Relaxed surfaces of BC2Be4 (R-3m)

Miller indices refer to the conventional cell with roughly a = 3.0 Å, c = 33.8 Å. A slab's termination, or an adsorbate's site, needn't be the most stable one. Unless it was free, the lattice is the bulk crystal's, which may come from another functional.

A (0001) slab (2 B, 8 Be and 4 C atoms), relaxed in r2SCAN with the first 5 atoms held:
14
Lattice="3.0377 0 0 -1.5188 2.6307 0 0 0 23.9451" pbc="T T F"
Be 0 1.754 10.9
C 0 0 11.522
Be 1.519 0.877 12.144
Be 0 0 13.397
C 1.519 0.877 14.019
B 0 0 6.881
B 0 1.754 7.096
Be 1.519 0.877 8.224
C 0 1.754 9.05
Be 0 0 9.623
Be 0 1.754 14.633
Be 1.519 0.877 15.921
C 0 1.754 16.55
Be 0 0 17.026

A (0001) slab (2 B, 8 Be and 4 C atoms), relaxed in r2SCAN:
14
Lattice="3.0377 0 0 -1.5188 2.6307 0 0 0 23.7699" pbc="T T F"
Be 0 0 6.811
C 1.519 0.877 7.289
Be 0 1.754 7.912
Be 1.519 0.877 9.195
C 0 1.754 9.807
Be 0 0 10.533
B 0 1.754 11.627
B 1.519 0.877 12.143
Be 0 0 13.237
C 1.519 0.877 13.963
Be 0 1.754 14.575
Be 1.519 0.877 15.858
C 0 1.754 16.481
Be 0 0 16.959

A (01-12) slab (8 B, 32 Be and 16 C atoms), relaxed in r2SCAN with the first 24 atoms held:
56
Lattice="3.0377 0 0 0 11.7347 0 0 0 24.2242" pbc="T T F"
C 0 8.378 10.069
Be 1.519 3.937 10.284
B 0 10.168 10.339
C 1.519 5.791 10.565
Be 0 1.346 10.78
Be 1.519 7.637 10.844
C 0 3.192 11.059
Be 0 5.045 11.339
B 1.519 10.549 11.284
C 1.519 0.604 11.554
Be 1.519 2.445 11.833
Be 0 8.84 11.912
Be 0 11.484 12.312
Be 1.519 6.144 12.392
C 1.519 7.985 12.67
Be 0 3.544 12.886
B 1.519 9.775 12.94
C 0 5.398 13.166
Be 1.519 0.953 13.381
Be 0 7.244 13.445
C 1.519 2.798 13.66
Be 1.519 4.652 13.94
B 0 10.156 13.885
C 0 0.211 14.155
Be 0 9.715 7.046
Be 1.519 6.973 7.282
C 1.519 8.777 7.524
Be 0 4.369 7.769
C 0 6.192 7.915
B 1.519 10.499 7.851
Be 0 7.987 8.22
Be 1.519 1.779 8.288
C 1.519 3.606 8.413
B 0 11.164 8.363
Be 1.519 5.439 8.688
C 0 1.028 8.894
Be 0 2.845 9.173
Be 1.519 9.142 9.338
Be 1.519 0.037 9.63
Be 0 6.513 9.795
Be 0 2.077 14.429
Be 1.519 8.553 14.595
Be 1.519 11.182 14.886
Be 0 5.744 15.051
C 0 7.562 15.331
Be 1.519 3.151 15.536
C 1.519 4.983 15.811
Be 1.519 6.811 15.936
B 0 9.16 15.861
Be 0 0.602 16.005
C 0 2.397 16.309
B 1.519 9.825 16.373
Be 0 4.221 16.455
C 1.519 11.547 16.7
Be 1.519 1.616 16.942
Be 0 10.609 17.178

A (01-18) slab (10 B, 40 Be and 20 C atoms), relaxed in r2SCAN:
70
Lattice="3.0377 0 0 0 13.5588 0 0 0 24.8978" pbc="T T F"
Be 0 8.537 6.796
C 1.519 7.653 7.162
Be 1.519 11.161 7.346
Be 0 6.646 7.448
C 0 10.238 7.642
Be 0 0.155 7.887
Be 1.519 2.438 7.965
B 1.519 4.25 7.976
Be 1.519 9.231 8.027
C 1.519 12.778 8.205
B 0 4.836 8.475
Be 0 11.787 8.599
C 0 1.722 8.735
Be 1.519 7.32 8.914
Be 1.519 0.751 9.189
B 0 3.236 9.413
C 0 6.309 9.426
Be 0 9.832 9.481
Be 1.519 5.334 9.702
C 1.519 8.876 9.95
Be 1.519 12.373 10.042
Be 0 7.881 10.339
C 0 11.449 10.491
Be 0 1.566 10.61
B 1.519 3.354 10.732
Be 1.519 10.431 10.893
C 1.519 0.454 11.043
Be 0 5.909 11.171
Be 0 13.023 11.422
C 1.519 4.817 11.582
Be 1.519 8.47 11.735
B 1.519 1.949 11.911
Be 0 3.863 12.051
C 0 7.458 12.176
Be 0 11.033 12.284
Be 1.519 6.505 12.614
C 1.519 10.08 12.722
Be 1.519 0.116 12.847
B 0 2.03 12.987
Be 0 9.068 13.163
C 0 12.721 13.316
Be 1.519 4.515 13.475
Be 1.519 11.629 13.727
C 0 3.525 13.855
Be 0 7.107 14.005
B 0 0.625 14.166
Be 1.519 2.413 14.287
C 1.519 6.089 14.407
Be 1.519 9.657 14.558
Be 0 5.165 14.856
C 0 8.662 14.948
Be 0 12.203 15.196
Be 1.519 7.706 15.417
B 1.519 0.743 15.484
C 1.519 11.229 15.472
Be 0 3.228 15.709
Be 0 10.218 15.984
C 1.519 2.257 16.163
Be 1.519 5.751 16.299
B 1.519 12.701 16.423
C 0 4.759 16.693
Be 0 1.541 16.933
Be 0 8.307 16.871
B 0 13.288 16.922
Be 1.519 3.824 17.011
C 1.519 7.299 17.255
Be 1.519 10.892 17.449
Be 0 6.376 17.551
C 0 9.885 17.736
Be 1.519 9.001 18.102

A (0 1 -1 11) slab (12 B, 48 Be and 24 C atoms), relaxed in r2SCAN:
84
Lattice="3.0377 0 0 1.5188 15.0888 0 0 0 26.8431" pbc="T T F"
Be 1.519 4.736 6.785
C 3.038 3.754 7.007
Be 1.519 2.782 7.16
Be 3.038 7.231 7.709
C 1.519 6.257 7.863
Be 3.038 5.196 8.13
B 1.519 0.597 8.209
Be 1.519 9.723 8.616
Be 3.038 3.081 8.671
B 3.038 14.121 8.693
C 3.038 8.733 8.775
C 1.519 1.945 8.928
Be 1.519 7.692 9.038
Be 3.038 12.249 9.281
Be 3.038 0.78 9.438
B 1.519 13.704 9.357
Be 1.519 5.588 9.626
C 1.519 11.148 9.716
C 3.038 4.524 9.915
Be 3.038 10.155 9.955
Be 1.519 3.516 10.21
Be 3.038 8.066 10.543
C 1.519 7.051 10.838
B 1.519 12.51 10.761
Be 1.519 1.444 10.891
Be 3.038 6.002 11.12
Be 3.038 14.431 11.063
C 3.038 0.502 11.157
Be 1.519 10.63 11.506
Be 3.038 3.939 11.671
C 3.038 9.538 11.766
B 3.038 12.486 11.874
C 1.519 2.922 11.963
Be 1.519 8.494 12.018
Be 3.038 1.884 12.28
Be 1.519 6.42 12.603
Be 1.519 14.858 12.736
C 3.038 5.388 12.848
B 3.038 10.877 12.898
C 3.038 13.763 13.044
Be 1.519 4.345 13.123
Be 1.519 12.744 13.307
Be 3.038 8.931 13.536
Be 1.519 2.241 13.72
C 1.519 7.912 13.799
B 1.519 10.798 13.945
C 3.038 1.199 13.995
Be 3.038 6.817 14.108
Be 1.519 0.167 14.24
Be 3.038 4.702 14.563
Be 3.038 13.182 14.825
C 1.519 3.664 14.88
B 1.519 9.189 14.969
C 1.519 12.137 15.077
Be 3.038 2.647 15.172
Be 3.038 11.045 15.337
Be 3.038 0.584 15.724
C 3.038 6.084 15.686
Be 1.519 7.244 15.78
Be 1.519 5.142 15.952
C 3.038 14.624 16.005
B 3.038 9.165 16.082
Be 1.519 13.61 16.3
Be 1.519 3.07 16.633
C 3.038 2.062 16.928
Be 1.519 11.52 16.888
C 3.038 10.527 17.127
Be 1.519 0.998 17.218
Be 3.038 5.806 17.405
B 3.038 7.971 17.486
Be 1.519 9.427 17.562
Be 3.038 13.983 17.805
C 1.519 4.641 17.915
B 1.519 7.554 18.15
C 1.519 12.942 18.068
Be 3.038 3.505 18.172
Be 3.038 11.952 18.227
B 1.519 5.989 18.634
Be 3.038 1.39 18.713
C 1.519 0.329 18.98
Be 1.519 14.444 19.134
Be 1.519 3.805 19.683
C 3.038 2.832 19.836
Be 1.519 1.85 20.058

A (0 1 -1 11) slab (12 B, 48 Be and 24 C atoms), relaxed in r2SCAN:
84
Lattice="3.0377 0 0 1.5188 15.0888 0 0 0 26.8431" pbc="T T F"
Be 1.519 4.694 6.783
C 3.038 3.716 7.011
Be 1.519 2.737 7.162
Be 3.038 7.203 7.694
C 1.519 6.229 7.853
Be 3.038 5.17 8.12
B 1.519 0.603 8.196
Be 1.519 9.708 8.58
B 3.038 14.117 8.626
Be 3.038 3.06 8.677
C 3.038 8.715 8.75
C 1.519 1.922 8.955
Be 1.519 7.676 9.02
Be 3.038 12.245 9.209
B 1.519 13.691 9.29
Be 3.038 0.737 9.461
Be 1.519 5.57 9.614
C 1.519 11.143 9.667
C 3.038 4.507 9.912
Be 3.038 10.142 9.925
Be 1.519 3.497 10.211
Be 3.038 8.06 10.525
B 1.519 12.519 10.689
C 1.519 7.045 10.825
Be 1.519 1.423 10.898
Be 3.038 5.994 11.103
C 3.038 0.475 11.178
Be 3.038 14.415 11.186
Be 1.519 10.636 11.449
Be 3.038 3.93 11.668
C 3.038 9.547 11.731
B 3.038 12.453 11.871
C 1.519 2.912 11.967
Be 1.519 8.495 12.009
Be 3.038 1.874 12.287
Be 1.519 6.414 12.579
C 3.038 5.389 12.837
Be 1.519 14.847 12.769
B 3.038 10.908 12.857
Be 1.519 4.343 13.119
C 3.038 13.751 13.056
Be 1.519 12.703 13.335
Be 3.038 8.972 13.508
Be 1.519 2.244 13.724
C 1.519 7.924 13.787
C 3.038 1.197 14.006
B 1.519 10.767 13.986
Be 3.038 6.828 14.074
Be 1.519 0.172 14.264
Be 3.038 4.713 14.556
Be 3.038 13.18 14.834
C 1.519 3.675 14.876
B 1.519 9.222 14.972
C 1.519 12.128 15.112
Be 3.038 2.657 15.175
Be 3.038 11.04 15.394
Be 3.038 0.593 15.74
C 3.038 6.111 15.665
Be 1.519 7.26 15.657
Be 1.519 5.163 15.945
C 3.038 14.63 16.018
B 3.038 9.156 16.154
Be 1.519 13.615 16.318
Be 1.519 3.089 16.632
C 3.038 2.079 16.931
Be 1.519 11.533 16.918
Be 1.519 1.017 17.229
C 3.038 10.532 17.176
Be 3.038 5.85 17.382
B 3.038 7.984 17.553
Be 1.519 9.43 17.634
Be 3.038 13.999 17.823
C 1.519 4.664 17.888
C 1.519 12.96 18.093
Be 3.038 3.527 18.167
B 1.519 7.559 18.217
Be 3.038 11.967 18.263
B 1.519 5.984 18.647
Be 3.038 1.417 18.723
C 1.519 0.357 18.99
Be 1.519 14.472 19.149
Be 1.519 3.849 19.681
C 3.038 2.87 19.832
Be 1.519 1.893 20.06

A (0 1 -1 11) slab (24 B, 96 Be and 48 C atoms), relaxed in r2SCAN:
168
Lattice="6.0753 0 0 1.5188 15.0888 0 0 0 26.8431" pbc="T T F"
Be 1.541 4.759 6.719
Be 4.569 4.758 6.719
C 6.093 3.794 6.947
C 3.055 3.786 6.968
Be 1.542 2.838 7.182
Be 4.568 2.839 7.181
Be 3.059 7.22 7.649
Be 6.089 7.227 7.646
C 1.536 6.29 7.818
C 4.574 6.284 7.817
Be 3.056 5.175 8.102
Be 6.092 5.186 8.088
B 2.179 0.585 8.427
B 3.927 0.586 8.43
Be 4.574 9.721 8.52
Be 3.055 2.996 8.648
Be 6.093 3.028 8.604
Be 1.538 9.713 8.584
C 3.066 8.781 8.729
C 6.082 8.783 8.719
B 3.064 14.13 8.748
B 6.078 14.124 8.753
C 1.506 2.028 8.899
C 4.605 2.024 8.896
B 4.576 13.001 8.931
Be 1.536 7.691 8.979
Be 4.574 7.695 8.98
Be 6.097 1 9.175
Be 2.801 12.33 9.247
Be 6.348 12.325 9.244
C 4.576 11.387 9.535
Be 1.535 5.581 9.575
Be 4.574 5.582 9.573
C 1.539 11.163 9.681
B 1.536 13.982 9.751
Be 4.571 14.634 9.807
C 3.055 4.573 9.883
C 6.092 4.561 9.885
Be 3.084 10.233 9.89
Be 6.066 10.234 9.887
Be 1.549 3.496 10.123
Be 4.562 3.496 10.124
Be 3.057 8.088 10.482
Be 6.088 8.094 10.47
Be 1.63 1.409 10.649
Be 4.481 1.406 10.648
C 1.532 7.087 10.782
C 4.577 7.09 10.783
B 4.576 12.523 10.812
B 1.535 12.494 10.855
C 6.092 0.334 10.981
Be 3.057 5.998 11.041
Be 6.09 6.005 11.045
C 3.054 0.419 11.237
Be 3.079 14.461 11.3
Be 6.067 14.459 11.303
Be 1.531 10.567 11.407
Be 3.055 3.932 11.607
Be 6.093 3.92 11.606
C 3.052 9.584 11.719
C 6.091 9.585 11.696
Be 4.576 10.819 11.695
C 1.529 2.887 11.914
C 4.581 2.887 11.912
Be 4.591 8.52 11.934
B 3.068 12.467 11.874
B 6.084 12.456 11.873
Be 1.514 8.479 11.959
Be 6.093 1.854 12.149
Be 3.055 1.862 12.224
Be 1.527 6.384 12.502
Be 4.583 6.399 12.503
C 3.055 5.386 12.775
C 6.092 5.405 12.834
Be 1.535 14.862 12.762
Be 4.575 14.896 12.841
B 3.03 10.88 12.867
B 6.115 10.873 12.861
Be 1.525 4.329 13.108
Be 4.584 4.334 13.106
C 3.051 13.757 13.061
C 6.1 13.761 13.06
Be 1.541 12.717 13.292
Be 3.054 8.868 13.415
Be 4.574 12.807 13.365
Be 6.088 8.958 13.489
Be 1.526 2.252 13.674
Be 4.585 2.257 13.672
C 1.529 7.914 13.721
C 4.578 7.917 13.719
C 6.093 1.181 13.946
Be 3.054 6.779 13.939
B 1.514 10.802 13.919
B 4.599 10.794 13.913
C 3.055 1.2 14.005
Be 6.094 6.813 14.018
Be 1.527 0.187 14.277
Be 4.583 0.202 14.278
Be 3.055 4.724 14.556
Be 6.092 4.732 14.632
Be 3.038 13.155 14.846
Be 6.115 13.195 14.821
C 1.529 3.699 14.868
C 4.581 3.699 14.867
B 1.545 9.219 14.907
B 4.561 9.208 14.906
Be 3.053 10.856 15.085
C 1.538 12.09 15.085
C 4.576 12.09 15.061
Be 3.055 2.654 15.174
Be 6.093 2.666 15.174
Be 6.097 11.108 15.373
C 3.056 6.167 15.543
Be 1.562 7.216 15.477
Be 4.55 7.213 15.48
Be 3.053 0.588 15.739
Be 6.095 0.581 15.736
C 6.093 6.252 15.799
B 6.094 9.181 15.925
B 3.052 9.152 15.969
C 3.052 14.585 15.997
C 6.097 14.588 15.999
Be 1.628 5.18 16.132
Be 4.48 5.177 16.131
Be 1.541 13.581 16.31
Be 4.571 13.587 16.298
Be 1.548 3.09 16.657
Be 4.561 3.09 16.657
C 3.055 2.013 16.897
C 6.093 2.025 16.895
Be 1.563 11.441 16.893
Be 4.545 11.442 16.89
Be 3.058 7.04 16.973
B 6.093 7.693 17.03
C 6.09 10.512 17.099
Be 1.536 1.004 17.208
Be 4.575 1.005 17.205
C 3.053 10.288 17.246
Be 1.281 9.35 17.537
Be 4.828 9.344 17.534
Be 6.089 5.586 17.605
B 3.053 8.674 17.85
Be 3.055 13.98 17.801
Be 6.093 13.983 17.801
C 1.505 4.562 17.884
C 4.604 4.558 17.881
B 4.564 7.545 18.032
B 1.551 7.55 18.027
Be 3.055 3.59 18.133
C 1.546 12.892 18.062
C 4.563 12.894 18.051
Be 6.092 3.558 18.176
Be 6.091 11.961 18.197
Be 3.055 11.954 18.26
B 2.183 6 18.351
B 3.931 6.001 18.354
Be 3.054 1.411 18.678
Be 6.093 1.4 18.693
C 1.536 0.302 18.963
C 4.574 0.296 18.962
Be 1.54 14.448 19.134
Be 4.57 14.455 19.132
Be 1.542 3.747 19.6
Be 4.568 3.748 19.598
C 3.055 2.8 19.812
C 6.092 2.792 19.834
Be 1.541 1.828 20.061
Be 4.569 1.827 20.062

A (01-18) slab (20 B, 80 Be and 40 C atoms), relaxed in r2SCAN:
140
Lattice="6.0753 0 0 0 13.5588 0 0 0 24.8978" pbc="T T F"
Be 0.001 8.549 6.771
Be 3.038 8.549 6.771
C 1.517 7.655 7.129
C 4.555 7.655 7.129
Be 1.509 11.152 7.313
Be 4.546 11.152 7.313
Be 3.02 6.651 7.38
Be 6.058 6.651 7.38
C 3.034 10.231 7.615
C 6.072 10.231 7.615
Be 2.972 0.127 7.806
Be 6.01 0.127 7.806
Be 1.356 2.432 7.873
Be 4.394 2.432 7.873
B 1.617 4.249 8.043
B 4.655 4.249 8.043
Be 1.524 9.226 8.004
Be 4.561 9.226 8.004
C 1.483 12.765 8.152
C 4.52 12.765 8.152
B 0.091 4.882 8.432
B 3.129 4.882 8.432
C 2.93 1.719 8.601
C 5.968 1.719 8.601
Be 3.034 11.776 8.568
Be 6.072 11.776 8.568
Be 1.533 7.311 8.884
Be 4.57 7.311 8.884
Be 1.472 0.743 9.111
Be 4.51 0.743 9.111
B 2.536 3.221 9.164
B 5.574 3.221 9.164
C 0.034 6.302 9.4
C 3.072 6.302 9.4
Be 0.017 9.828 9.456
Be 3.054 9.828 9.456
Be 1.554 5.335 9.716
Be 4.591 5.335 9.716
C 1.541 8.874 9.922
C 4.579 8.874 9.922
Be 1.536 12.383 10.007
Be 4.574 12.383 10.007
Be 0.028 7.875 10.309
Be 3.065 7.875 10.309
Be 3.021 1.6 10.5
Be 6.058 1.6 10.5
C 0.02 11.455 10.456
C 3.058 11.455 10.456
B 1.758 3.342 10.751
B 4.796 3.342 10.751
Be 1.547 10.436 10.862
Be 4.584 10.436 10.862
C 1.54 0.485 10.956
C 4.578 0.485 10.956
Be 0.035 5.89 11.161
Be 3.073 5.89 11.161
Be 0.049 13.049 11.375
Be 3.087 13.049 11.375
C 1.629 4.797 11.574
C 4.666 4.797 11.574
Be 1.549 8.465 11.708
Be 4.587 8.465 11.708
B 1.555 1.978 11.853
B 4.593 1.978 11.853
Be 0.16 3.779 12.038
Be 3.198 3.779 12.038
C 0.04 7.451 12.148
C 3.078 7.451 12.148
Be 0.046 11.048 12.25
Be 3.084 11.048 12.25
Be 1.565 6.49 12.591
Be 4.603 6.49 12.591
C 1.559 10.087 12.694
C 4.597 10.087 12.694
Be 1.679 0.2 12.803
Be 4.717 0.2 12.803
B 0.036 2.001 12.988
B 3.074 2.001 12.988
Be 0.031 9.073 13.134
Be 3.068 9.073 13.134
C 0.11 12.741 13.268
C 3.148 12.741 13.268
Be 1.568 4.488 13.467
Be 4.605 4.488 13.467
Be 1.554 11.648 13.681
Be 4.592 11.648 13.681
C 0.021 3.493 13.886
C 3.059 3.493 13.886
Be 0.028 7.102 13.98
Be 3.066 7.102 13.98
B 0.239 0.637 14.091
B 3.277 0.637 14.091
Be 1.502 2.379 14.342
Be 4.539 2.379 14.342
C 1.539 6.082 14.385
C 4.577 6.082 14.385
Be 1.546 9.663 14.533
Be 4.584 9.663 14.533
Be 0.017 5.154 14.835
Be 3.055 5.154 14.835
C 0.022 8.663 14.919
C 3.06 8.663 14.919
Be 0.035 12.203 15.126
Be 3.073 12.203 15.126
Be 1.536 7.71 15.386
Be 4.573 7.71 15.386
C 1.553 11.236 15.441
C 4.59 11.236 15.441
B 1.018 0.758 15.678
B 4.055 0.758 15.678
Be 2.991 3.236 15.73
Be 6.029 3.236 15.73
Be 0.014 10.227 15.958
Be 3.052 10.227 15.958
C 1.412 2.26 16.241
C 4.449 2.26 16.241
Be 1.516 5.761 16.273
Be 4.553 5.761 16.273
B 1.61 12.656 16.41
B 4.648 12.656 16.41
C 3.002 4.773 16.689
C 6.039 4.773 16.689
Be 0.005 8.311 16.837
Be 3.043 8.311 16.837
B 0.098 13.289 16.799
B 3.136 13.289 16.799
Be 2.875 1.547 16.968
Be 5.913 1.547 16.968
Be 1.454 3.852 17.035
Be 4.491 3.852 17.035
C 1.516 7.307 17.227
C 4.553 7.307 17.227
Be 3.028 6.386 17.529
Be 6.065 6.386 17.529
Be 1.502 10.886 17.462
Be 4.539 10.886 17.462
C 3.036 9.883 17.713
C 6.073 9.883 17.713
Be 1.52 8.989 18.071
Be 4.557 8.989 18.071
